Relaxed surfaces of SnNb2B3 (Cmmm)

Miller indices refer to the conventional cell with roughly a = 3.1 Å, b = 90.8 Å, c = 3.3 Å. A slab's termination, or an adsorbate's site, needn't be the most stable one. Unless it was free, the lattice is the bulk crystal's, which may come from another functional.

A (010) slab (18 B, 12 Nb and 6 Sn atoms), relaxed in RPBE with the first 18 atoms held:
36
Lattice="3.1107 0 0 0 3.2806 0 0 0 58.1846" pbc="T T F"
Sn 0 1.64 6.188
Sn 0 1.64 9.157
Nb 1.555 0 11.268
B 0 1.64 12.101
B 1.555 1.64 12.989
Nb 0 0 13.941
B 1.555 1.64 14.843
B 0 1.64 15.75
Nb 1.555 0 16.652
B 0 1.64 17.612
B 1.555 1.64 18.474
Nb 0 0 19.336
Sn 1.555 1.64 21.568
Nb 0 0 23.801
B 1.555 1.64 24.664
B 0 1.64 25.528
Nb 1.555 0 26.486
B 0 1.64 27.388
B 1.555 1.64 28.296
Nb 0 0 29.197
B 1.555 1.64 30.155
B 0 1.64 31.02
Nb 1.555 0 31.881
Sn 0 1.64 34.117
Nb 1.555 0 36.354
B 0 1.64 37.217
B 1.555 1.64 38.079
Nb 0 0 39.038
B 1.555 1.64 39.938
B 0 1.64 40.846
Nb 1.555 0 41.747
B 0 1.64 42.698
B 1.555 1.64 43.587
Nb 0 0 44.422
Sn 1.555 1.64 46.531
Sn 1.555 1.64 49.496

A (010) slab with H added as an adsorbate (72 B, 1 H, 48 Nb and 24 Sn atoms), relaxed in RPBE with the first 72 atoms held:
145
Lattice="0 6.5612 0 -6.2213 -3.2806 0 0 0 58.1846" pbc="T T F"
Sn -3.111 -1.64 6.188
Sn -3.111 1.64 6.188
Sn 0 1.64 6.188
Sn 0 4.921 6.188
Sn -3.111 -1.64 9.157
Sn -3.111 1.64 9.157
Sn 0 1.64 9.157
Sn 0 4.921 9.157
Nb -4.666 0 11.268
Nb -1.555 0 11.268
Nb -4.666 3.281 11.268
Nb -1.555 3.281 11.268
B -3.111 -1.64 12.101
B -3.111 1.64 12.101
B 0 1.64 12.101
B 0 4.921 12.101
B -4.666 -1.64 12.989
B -4.666 1.64 12.989
B -1.555 1.64 12.989
B -1.555 4.921 12.989
Nb -3.111 0 13.941
Nb 0 0 13.941
Nb -3.111 3.281 13.941
Nb 0 3.281 13.941
B -4.666 -1.64 14.843
B -4.666 1.64 14.843
B -1.555 1.64 14.843
B -1.555 4.921 14.843
B -3.111 -1.64 15.75
B -3.111 1.64 15.75
B 0 1.64 15.75
B 0 4.921 15.75
Nb -4.666 0 16.652
Nb -1.555 0 16.652
Nb -4.666 3.281 16.652
Nb -1.555 3.281 16.652
B -3.111 -1.64 17.612
B -3.111 1.64 17.612
B 0 1.64 17.612
B 0 4.921 17.612
B -4.666 -1.64 18.474
B -4.666 1.64 18.474
B -1.555 1.64 18.474
B -1.555 4.921 18.474
Nb -3.111 0 19.336
Nb 0 0 19.336
Nb -3.111 3.281 19.336
Nb 0 3.281 19.336
Sn -4.666 -1.64 21.568
Sn -4.666 1.64 21.568
Sn -1.555 1.64 21.568
Sn -1.555 4.921 21.568
Nb -3.111 0 23.801
Nb 0 0 23.801
Nb -3.111 3.281 23.801
Nb 0 3.281 23.801
B -4.666 -1.64 24.664
B -4.666 1.64 24.664
B -1.555 1.64 24.664
B -1.555 4.921 24.664
B -3.111 -1.64 25.528
B -3.111 1.64 25.528
B 0 1.64 25.528
B 0 4.921 25.528
Nb -4.666 0 26.486
Nb -1.555 0 26.486
Nb -4.666 3.281 26.486
Nb -1.555 3.281 26.486
B -3.111 -1.64 27.388
B -3.111 1.64 27.388
B 0 1.64 27.388
B 0 4.921 27.388
B -4.666 -1.64 28.297
B -4.666 1.64 28.297
B -1.555 1.64 28.297
B -1.555 4.921 28.297
Nb -6.219 0 29.203
Nb -3.108 0 29.203
Nb -6.219 3.281 29.203
Nb -3.108 3.281 29.204
B -4.669 -1.64 30.146
B -4.669 1.64 30.146
B -1.558 1.64 30.146
B -1.558 4.921 30.146
B -3.117 -1.64 31.039
B -3.117 1.64 31.039
B -0.006 1.64 31.039
B -0.006 4.921 31.039
Nb -4.67 0 31.867
Nb -1.559 0 31.867
Nb -4.67 3.281 31.867
Nb -1.559 3.281 31.867
Sn -5.65 -1.64 34.174
Sn -5.65 1.64 34.174
Sn -2.539 1.641 34.175
Sn -2.539 4.921 34.175
Nb -3.488 0 36.495
Nb -0.377 0 36.494
Nb -3.488 3.281 36.495
Nb -0.377 3.281 36.495
B -5.04 -1.64 37.322
B -5.04 1.64 37.322
B -1.929 1.641 37.323
B -1.929 4.921 37.322
B -3.487 -1.64 38.213
B -3.487 1.641 38.213
B -0.377 1.641 38.213
B -0.377 4.921 38.213
Nb -5.048 0 39.156
Nb -1.937 0 39.156
Nb -5.048 3.281 39.156
Nb -1.937 3.281 39.156
B -3.49 -1.64 40.062
B -3.49 1.641 40.062
B -0.379 1.641 40.062
B -0.379 4.921 40.062
B -5.045 -1.64 40.971
B -5.045 1.641 40.971
B -1.934 1.641 40.971
B -1.934 4.921 40.971
Nb -3.49 0 41.871
Nb -0.38 0 41.871
Nb -3.491 3.281 41.871
Nb -0.38 3.281 41.87
B -5.046 -1.641 42.82
B -5.046 1.641 42.82
B -1.934 1.64 42.82
B -1.934 4.922 42.82
B -3.49 -1.64 43.708
B -3.49 1.641 43.708
B -0.379 1.64 43.708
B -0.379 4.922 43.708
Nb -5.044 0 44.537
Nb -1.937 0.001 44.547
Nb -5.045 3.281 44.548
Nb -1.938 3.281 44.537
Sn -0.382 1.655 46.639
Sn -0.382 4.903 46.634
Sn -3.492 -1.639 46.651
Sn -3.492 1.642 46.651
Sn -3.493 -1.637 49.609
Sn -0.382 1.476 49.603
Sn -3.495 1.649 49.609
Sn -0.382 5.101 49.592
H -0.389 3.294 50.231

A (010) slab with H added as an adsorbate (72 B, 1 H, 48 Nb and 24 Sn atoms), relaxed in RPBE with the first 72 atoms held:
145
Lattice="0 6.5612 0 -6.2213 -3.2806 0 0 0 58.1846" pbc="T T F"
Sn -3.111 -1.64 6.188
Sn -3.111 1.64 6.188
Sn 0 1.64 6.188
Sn 0 4.921 6.188
Sn -3.111 -1.64 9.157
Sn -3.111 1.64 9.157
Sn 0 1.64 9.157
Sn 0 4.921 9.157
Nb -4.666 0 11.268
Nb -1.555 0 11.268
Nb -4.666 3.281 11.268
Nb -1.555 3.281 11.268
B -3.111 -1.64 12.101
B -3.111 1.64 12.101
B 0 1.64 12.101
B 0 4.921 12.101
B -4.666 -1.64 12.989
B -4.666 1.64 12.989
B -1.555 1.64 12.989
B -1.555 4.921 12.989
Nb -3.111 0 13.941
Nb 0 0 13.941
Nb -3.111 3.281 13.941
Nb 0 3.281 13.941
B -4.666 -1.64 14.843
B -4.666 1.64 14.843
B -1.555 1.64 14.843
B -1.555 4.921 14.843
B -3.111 -1.64 15.75
B -3.111 1.64 15.75
B 0 1.64 15.75
B 0 4.921 15.75
Nb -4.666 0 16.652
Nb -1.555 0 16.652
Nb -4.666 3.281 16.652
Nb -1.555 3.281 16.652
B -3.111 -1.64 17.612
B -3.111 1.64 17.612
B 0 1.64 17.612
B 0 4.921 17.612
B -4.666 -1.64 18.474
B -4.666 1.64 18.474
B -1.555 1.64 18.474
B -1.555 4.921 18.474
Nb -3.111 0 19.336
Nb 0 0 19.336
Nb -3.111 3.281 19.336
Nb 0 3.281 19.336
Sn -4.666 -1.64 21.568
Sn -4.666 1.64 21.568
Sn -1.555 1.64 21.568
Sn -1.555 4.921 21.568
Nb -3.111 0 23.801
Nb 0 0 23.801
Nb -3.111 3.281 23.801
Nb 0 3.281 23.801
B -4.666 -1.64 24.664
B -4.666 1.64 24.664
B -1.555 1.64 24.664
B -1.555 4.921 24.664
B -3.111 -1.64 25.528
B -3.111 1.64 25.528
B 0 1.64 25.528
B 0 4.921 25.528
Nb -4.666 0 26.486
Nb -1.555 0 26.486
Nb -4.666 3.281 26.486
Nb -1.555 3.281 26.486
B -3.111 -1.64 27.388
B -3.111 1.64 27.388
B 0 1.64 27.388
B 0 4.921 27.388
B -4.666 -1.64 28.298
B -4.666 1.64 28.298
B -1.555 1.64 28.298
B -1.555 4.921 28.298
Nb -3.111 0 29.198
Nb 0 0 29.198
Nb -3.111 3.281 29.198
Nb 0 3.281 29.198
B -4.666 -1.64 30.156
B -4.666 1.64 30.156
B -1.555 1.64 30.156
B -1.555 4.921 30.156
B -3.111 -1.64 31.023
B -3.111 1.64 31.023
B 0 1.64 31.023
B 0 4.921 31.023
Nb -4.666 0 31.883
Nb -1.555 0 31.883
Nb -4.666 3.281 31.883
Nb -1.555 3.281 31.883
Sn -3.111 -1.64 34.115
Sn -3.111 1.64 34.115
Sn 0 1.64 34.116
Sn 0 4.921 34.116
Nb -4.666 0 36.349
Nb -1.555 0 36.348
Nb -4.666 3.281 36.348
Nb -1.555 3.281 36.349
B -3.111 -1.64 37.208
B -3.111 1.64 37.208
B 0 1.641 37.207
B 0 4.921 37.207
B -4.666 -1.64 38.073
B -4.666 1.64 38.073
B -1.555 1.64 38.073
B -1.555 4.921 38.073
Nb -3.11 0 39.032
Nb 0 0 39.028
Nb -3.112 3.281 39.032
Nb 0 3.281 39.032
B -4.667 -1.641 39.931
B -4.667 1.641 39.931
B -1.555 1.64 39.931
B -1.555 4.922 39.931
B -3.111 -1.64 40.842
B -3.111 1.64 40.842
B 0 1.641 40.84
B 0 4.92 40.84
Nb -4.667 0 41.741
Nb -1.556 0 41.743
Nb -4.666 3.281 41.743
Nb -1.554 3.281 41.741
B -3.111 -1.64 42.685
B -3.111 1.64 42.685
B 0 1.638 42.695
B 0 4.923 42.695
B -4.667 -1.633 43.577
B -4.667 1.633 43.577
B -1.554 1.648 43.577
B -1.554 4.914 43.577
Nb -3.092 0 44.404
Nb -3.129 3.281 44.404
Nb 0 3.281 44.427
Nb 0 0 44.461
H 0 0 46.344
Sn -4.625 -1.587 46.504
Sn -4.625 1.587 46.504
Sn -1.597 1.694 46.504
Sn -1.597 4.867 46.504
Sn -4.667 -1.651 49.463
Sn -1.554 1.629 49.463
Sn -4.667 1.651 49.463
Sn -1.554 4.932 49.463

A (010) slab with H added as an adsorbate (72 B, 1 H, 48 Nb and 24 Sn atoms), relaxed in RPBE with the first 72 atoms held:
145
Lattice="0 6.5612 0 -6.2213 -3.2806 0 0 0 58.1846" pbc="T T F"
Sn -3.111 -1.64 6.188
Sn -3.111 1.64 6.188
Sn 0 1.64 6.188
Sn 0 4.921 6.188
Sn -3.111 -1.64 9.157
Sn -3.111 1.64 9.157
Sn 0 1.64 9.157
Sn 0 4.921 9.157
Nb -4.666 0 11.268
Nb -1.555 0 11.268
Nb -4.666 3.281 11.268
Nb -1.555 3.281 11.268
B -3.111 -1.64 12.101
B -3.111 1.64 12.101
B 0 1.64 12.101
B 0 4.921 12.101
B -4.666 -1.64 12.989
B -4.666 1.64 12.989
B -1.555 1.64 12.989
B -1.555 4.921 12.989
Nb -3.111 0 13.941
Nb 0 0 13.941
Nb -3.111 3.281 13.941
Nb 0 3.281 13.941
B -4.666 -1.64 14.843
B -4.666 1.64 14.843
B -1.555 1.64 14.843
B -1.555 4.921 14.843
B -3.111 -1.64 15.75
B -3.111 1.64 15.75
B 0 1.64 15.75
B 0 4.921 15.75
Nb -4.666 0 16.652
Nb -1.555 0 16.652
Nb -4.666 3.281 16.652
Nb -1.555 3.281 16.652
B -3.111 -1.64 17.612
B -3.111 1.64 17.612
B 0 1.64 17.612
B 0 4.921 17.612
B -4.666 -1.64 18.474
B -4.666 1.64 18.474
B -1.555 1.64 18.474
B -1.555 4.921 18.474
Nb -3.111 0 19.336
Nb 0 0 19.336
Nb -3.111 3.281 19.336
Nb 0 3.281 19.336
Sn -4.666 -1.64 21.568
Sn -4.666 1.64 21.568
Sn -1.555 1.64 21.568
Sn -1.555 4.921 21.568
Nb -3.111 0 23.801
Nb 0 0 23.801
Nb -3.111 3.281 23.801
Nb 0 3.281 23.801
B -4.666 -1.64 24.664
B -4.666 1.64 24.664
B -1.555 1.64 24.664
B -1.555 4.921 24.664
B -3.111 -1.64 25.528
B -3.111 1.64 25.528
B 0 1.64 25.528
B 0 4.921 25.528
Nb -4.666 0 26.486
Nb -1.555 0 26.486
Nb -4.666 3.281 26.486
Nb -1.555 3.281 26.486
B -3.111 -1.64 27.388
B -3.111 1.64 27.388
B 0 1.64 27.388
B 0 4.921 27.388
B -4.666 -1.64 28.298
B -4.666 1.64 28.298
B -1.555 1.64 28.298
B -1.555 4.921 28.298
Nb -3.111 0 29.199
Nb 0 0 29.199
Nb -3.111 3.281 29.199
Nb 0 3.281 29.199
B -4.666 -1.64 30.157
B -4.666 1.64 30.157
B -1.555 1.64 30.157
B -1.555 4.921 30.157
B -3.111 -1.64 31.024
B -3.111 1.64 31.024
B 0 1.64 31.024
B 0 4.921 31.024
Nb -4.666 0 31.885
Nb -1.555 0 31.885
Nb -4.666 3.281 31.885
Nb -1.555 3.281 31.885
Sn -3.111 -1.64 34.122
Sn -3.111 1.64 34.121
Sn 0 1.64 34.122
Sn 0 4.921 34.121
Nb -4.666 0 36.357
Nb -1.555 0 36.358
Nb -4.666 3.28 36.357
Nb -1.555 3.281 36.358
B -3.111 -1.64 37.218
B -3.111 1.64 37.218
B 0 1.64 37.218
B 0 4.921 37.218
B -4.666 -1.64 38.082
B -4.666 1.64 38.083
B -1.555 1.64 38.083
B -1.555 4.921 38.083
Nb -3.111 0 39.042
Nb 0 0 39.042
Nb -3.111 3.281 39.042
Nb 0 3.28 39.042
B -4.666 -1.64 39.942
B -4.666 1.64 39.943
B -1.555 1.64 39.942
B -1.556 4.921 39.942
B -6.22 -1.64 40.853
B -3.112 -1.64 40.853
B -3.11 1.64 40.85
B 0 4.921 40.85
Nb -4.666 -0.002 41.753
Nb -1.555 0 41.751
Nb -4.666 3.283 41.753
Nb -1.555 3.281 41.751
B -6.218 -1.64 42.709
B -3.114 -1.64 42.709
B -3.109 1.64 42.697
B -0.002 4.921 42.697
B -4.666 -1.64 43.619
B -4.666 1.64 43.586
B -1.552 1.64 43.59
B -1.559 4.921 43.59
Nb -3.109 0.008 44.423
Nb -3.109 3.272 44.423
Nb -0.002 3.289 44.423
Nb -0.002 6.553 44.423
Sn -1.52 1.64 46.53
Sn -1.591 4.921 46.53
Sn -4.666 1.64 46.591
Sn -4.666 -1.64 46.669
Sn -1.494 1.64 49.505
Sn -1.616 4.921 49.505
Sn -4.666 1.64 49.597
Sn -4.666 -1.64 50.142
H -4.666 -1.64 51.934

A (010) slab (72 B, 48 Nb and 24 Sn atoms), relaxed in RPBE with the first 72 atoms held:
144
Lattice="0 6.5612 0 -6.2213 -3.2806 0 0 0 58.1846" pbc="T T F"
Sn -3.111 -1.64 6.188
Sn -3.111 1.64 6.188
Sn 0 1.64 6.188
Sn 0 4.921 6.188
Sn -3.111 -1.64 9.157
Sn -3.111 1.64 9.157
Sn 0 1.64 9.157
Sn 0 4.921 9.157
Nb -4.666 0 11.268
Nb -1.555 0 11.268
Nb -4.666 3.281 11.268
Nb -1.555 3.281 11.268
B -3.111 -1.64 12.101
B -3.111 1.64 12.101
B 0 1.64 12.101
B 0 4.921 12.101
B -4.666 -1.64 12.989
B -4.666 1.64 12.989
B -1.555 1.64 12.989
B -1.555 4.921 12.989
Nb -3.111 0 13.941
Nb 0 0 13.941
Nb -3.111 3.281 13.941
Nb 0 3.281 13.941
B -4.666 -1.64 14.843
B -4.666 1.64 14.843
B -1.555 1.64 14.843
B -1.555 4.921 14.843
B -3.111 -1.64 15.75
B -3.111 1.64 15.75
B 0 1.64 15.75
B 0 4.921 15.75
Nb -4.666 0 16.652
Nb -1.555 0 16.652
Nb -4.666 3.281 16.652
Nb -1.555 3.281 16.652
B -3.111 -1.64 17.612
B -3.111 1.64 17.612
B 0 1.64 17.612
B 0 4.921 17.612
B -4.666 -1.64 18.474
B -4.666 1.64 18.474
B -1.555 1.64 18.474
B -1.555 4.921 18.474
Nb -3.111 0 19.336
Nb 0 0 19.336
Nb -3.111 3.281 19.336
Nb 0 3.281 19.336
Sn -4.666 -1.64 21.568
Sn -4.666 1.64 21.568
Sn -1.555 1.64 21.568
Sn -1.555 4.921 21.568
Nb -3.111 0 23.801
Nb 0 0 23.801
Nb -3.111 3.281 23.801
Nb 0 3.281 23.801
B -4.666 -1.64 24.664
B -4.666 1.64 24.664
B -1.555 1.64 24.664
B -1.555 4.921 24.664
B -3.111 -1.64 25.528
B -3.111 1.64 25.528
B 0 1.64 25.528
B 0 4.921 25.528
Nb -4.666 0 26.486
Nb -1.555 0 26.486
Nb -4.666 3.281 26.486
Nb -1.555 3.281 26.486
B -3.111 -1.64 27.388
B -3.111 1.64 27.388
B 0 1.64 27.388
B 0 4.921 27.388
B -4.666 -1.64 28.297
B -4.666 1.64 28.297
B -1.555 1.64 28.297
B -1.555 4.921 28.297
Nb -6.219 0 29.204
Nb -3.108 0 29.204
Nb -6.219 3.28 29.204
Nb -3.108 3.28 29.204
B -4.669 -1.641 30.146
B -4.669 1.64 30.146
B -1.559 1.64 30.146
B -1.559 4.921 30.146
B -3.117 -1.641 31.039
B -3.117 1.64 31.039
B -0.007 1.64 31.039
B -0.007 4.921 31.039
Nb -4.67 0 31.867
Nb -1.56 0 31.867
Nb -4.67 3.28 31.867
Nb -1.56 3.28 31.867
Sn -5.641 -1.642 34.18
Sn -5.641 1.639 34.18
Sn -2.531 1.639 34.18
Sn -2.53 4.919 34.18
Nb -3.497 -0.002 36.494
Nb -0.386 -0.002 36.494
Nb -3.497 3.278 36.494
Nb -0.386 3.278 36.494
B -5.049 -1.643 37.322
B -5.049 1.638 37.322
B -1.939 1.638 37.322
B -1.939 4.918 37.322
B -3.497 -1.643 38.212
B -3.497 1.638 38.212
B -0.387 1.638 38.212
B -0.387 4.918 38.212
Nb -5.058 -0.003 39.156
Nb -1.947 -0.003 39.156
Nb -5.058 3.278 39.156
Nb -1.947 3.278 39.156
B -3.5 -1.643 40.061
B -3.5 1.638 40.061
B -0.389 1.638 40.061
B -0.389 4.918 40.061
B -5.055 -1.643 40.971
B -5.055 1.638 40.971
B -1.945 1.638 40.971
B -1.945 4.918 40.971
Nb -3.501 -0.003 41.871
Nb -0.39 -0.003 41.871
Nb -3.501 3.278 41.871
Nb -0.39 3.278 41.871
B -5.056 -1.643 42.819
B -5.056 1.638 42.819
B -1.945 1.638 42.819
B -1.945 4.918 42.819
B -3.501 -1.643 43.708
B -3.501 1.638 43.708
B -0.39 1.637 43.707
B -0.39 4.919 43.707
Nb -5.058 -0.003 44.542
Nb -1.947 -0.003 44.542
Nb -5.057 3.278 44.542
Nb -1.946 3.278 44.542
Sn -3.503 -1.643 46.646
Sn -3.503 1.638 46.646
Sn -0.392 1.637 46.645
Sn -0.392 4.918 46.646
Sn -3.505 -1.654 49.611
Sn -3.505 1.627 49.611
Sn -0.395 1.647 49.611
Sn -0.395 4.926 49.611
